Relaxed crystal structures

AlAsO4 (Cmcm), relaxed in HSE06:
{"group": "Cmcm", "cell": {"a": 5.297, "b": 7.896, "c": 6.04}, "sites": [["Al", "4a", 0, 0, 0], ["As", "4c", 0, 0.3455, 0.25], ["O", "8f", 0, 0.2289, 0.0234], ["O", "8g", 0.2586, 0.4769, 0.25]]}
